Relaxed surfaces of VTiC2 (Pmmn)

Miller indices refer to the conventional cell with roughly a = 3.0 Å, b = 4.2 Å, c = 6.0 Å. A slab's termination, or an adsorbate's site, needn't be the most stable one. Unless it was free, the lattice is the bulk crystal's, which may come from another functional.

A (010) slab (12 C, 6 Ti and 6 V atoms), relaxed in r2SCAN:
24
Lattice="2.9843 0 0 0 5.9942 0 0 0 25.2962" pbc="T T F"
C 1.492 0.702 7.346
C 1.492 3.805 7.314
Ti 0 2.244 7.4
V 0 5.258 7.542
C 0 2.21 9.442
V 1.492 0.748 9.537
Ti 1.492 3.737 9.505
C 0 5.274 9.469
C 1.492 0.716 11.595
Ti 0 2.232 11.595
C 1.492 3.783 11.589
V 0 5.256 11.59
V 1.492 0.738 13.706
C 0 2.211 13.707
Ti 1.492 3.762 13.701
C 0 5.278 13.702
C 1.492 0.72 15.827
Ti 0 2.257 15.791
V 0 5.246 15.759
C 1.492 3.784 15.854
V 1.492 0.736 17.754
Ti 1.492 3.751 17.896
C 0 2.189 17.982
C 0 5.292 17.95

A (102) slab (20 C, 10 Ti and 10 V atoms), relaxed in r2SCAN:
40
Lattice="4.2385 0 0 0 8.459 0 0 0 23.2124" pbc="T T F"
C 0 0.509 7.305
C 2.119 2.714 7.335
Ti 2.119 0.523 7.427
Ti 0 2.692 7.442
C 0 4.814 7.388
C 2.119 6.836 7.374
V 0 6.849 7.549
V 2.119 4.789 7.564
C 0 6.876 9.447
Ti 0 0.601 9.537
C 2.119 0.581 9.486
C 0 2.686 9.492
C 2.119 4.753 9.464
V 2.119 2.648 9.552
V 0 4.712 9.556
Ti 2.119 6.922 9.552
C 0 0.585 11.633
V 2.119 0.58 11.617
C 2.119 2.646 11.58
V 0 2.651 11.595
C 0 4.762 11.578
Ti 2.119 4.77 11.587
Ti 0 6.92 11.626
C 2.119 6.928 11.635
C 2.119 0.545 13.72
V 0 0.583 13.661
Ti 2.119 2.63 13.675
C 0 2.65 13.727
Ti 0 4.768 13.66
C 0 6.937 13.748
V 2.119 6.978 13.657
C 2.119 4.814 13.765
V 0 6.901 15.649
V 2.119 4.841 15.663
Ti 2.119 0.539 15.771
Ti 0 2.708 15.785
C 0 4.854 15.838
C 2.119 6.876 15.825
C 0 0.517 15.877
C 2.119 2.722 15.907
